Relaxed structures: ZnTe/MgSe0.75Te0.25 on Zn0.5625Cd0.4375Te(001)

Each layer is strained to the substrate's lattice, and an alloy is one quasirandom cell.

Bulk ZnTe, strained in its (001) plane (ZnTe), relaxed in r2SCAN+rVV10:
{"group": "I-4m2", "cell": {"a": 4.441, "c": 5.863}, "sites": [["Te", "2d", 0, 0.5, 0.75], ["Zn", "2a", 0, 0, 0]]}

A superlattice of the two layers (24 Mg, 18 Se, 30 Te and 24 Zn atoms), relaxed in r2SCAN:
96
Lattice="8.8813 0 0 0 8.8813 0 0 0 34.8574" pbc="T T T"
Zn 8.879 4.428 0.626
Zn 0.018 0.012 0.66
Zn 4.429 0.092 0.709
Zn 4.445 4.358 0.672
Te 6.678 0.021 2.133
Te 2.208 4.419 2.117
Te 6.676 4.419 2.117
Te 2.208 0.021 2.159
Zn 2.204 2.228 3.629
Zn 6.681 2.223 3.621
Zn 2.22 6.653 3.586
Zn 6.663 6.659 3.58
Te 0 2.225 5.11
Te 4.445 2.224 5.074
Te -0.001 6.657 5.067
Te 4.443 6.657 5.059
Zn 4.442 4.444 6.55
Zn 4.442 8.878 6.543
Zn 0 4.45 6.564
Zn 0 8.872 6.559
Te 2.224 4.444 8.027
Te 6.658 4.444 8.026
Te 2.225 8.878 8.025
Te 6.658 8.878 8.025
Zn 2.221 2.221 9.501
Zn 6.66 2.222 9.499
Zn 2.222 6.661 9.505
Zn 6.66 6.66 9.503
Te 4.443 2.223 10.972
Te 8.879 2.223 10.973
Te 4.442 6.657 10.972
Te 8.879 6.658 10.973
Zn 4.446 8.879 12.438
Zn 8.875 8.88 12.443
Zn 0 4.441 12.457
Zn 4.439 4.442 12.453
Te 2.223 4.443 13.93
Te 6.656 4.446 13.93
Te 2.223 8.876 13.89
Te 6.656 8.877 13.921
Zn 2.228 2.197 15.376
Zn 6.646 2.219 15.394
Zn 2.222 6.681 15.392
Zn 6.657 6.662 15.416
Te 0.007 2.192 16.826
Te 4.428 2.189 16.878
Te 0.011 6.692 16.876
Te 4.429 6.691 16.89
Mg 0.106 4.415 18.45
Mg 4.332 4.437 18.498
Mg 4.453 0.002 18.608
Mg 8.869 0.031 18.557
Se 2.196 0.027 19.924
Se 2.196 4.412 19.948
Se 6.687 0.032 19.991
Te 6.683 4.412 19.984
Mg 2.109 6.67 21.248
Mg 2.209 2.207 21.351
Mg 6.785 6.773 21.436
Mg 6.676 2.114 21.542
Se 0.072 2.201 22.822
Se 4.374 2.201 22.798
Se 0.075 6.68 22.831
Te 4.38 6.676 22.81
Mg 0.14 0.007 24.218
Mg 0.125 4.433 24.19
Mg 4.309 0.115 24.31
Mg 4.316 4.322 24.281
Te 6.686 0.016 25.739
Te 6.683 4.426 25.731
Se 2.199 0.018 25.76
Se 2.197 4.423 25.754
Mg 2.207 2.208 27.142
Mg 2.225 6.675 27.115
Mg 6.668 2.225 27.389
Mg 6.66 6.657 27.362
Se 0.075 2.201 28.592
Se 4.363 2.199 28.602
Se 0.078 6.684 28.596
Se 4.366 6.683 28.6
Mg 0.143 4.43 29.89
Mg 4.294 4.441 29.921
Mg 0.043 0.018 29.977
Mg 4.397 0 30.012
Se 6.681 0.032 31.311
Te 6.676 4.416 31.338
Se 2.201 0.025 31.404
Se 2.201 4.416 31.422
Mg 2.092 6.67 32.708
Mg 2.211 2.209 32.826
Mg 6.8 6.785 32.761
Mg 6.669 2.104 32.88
Se 0.011 2.198 34.222
Se 4.43 2.202 34.21
Se 0.017 6.683 34.242
Te 4.434 6.683 34.198
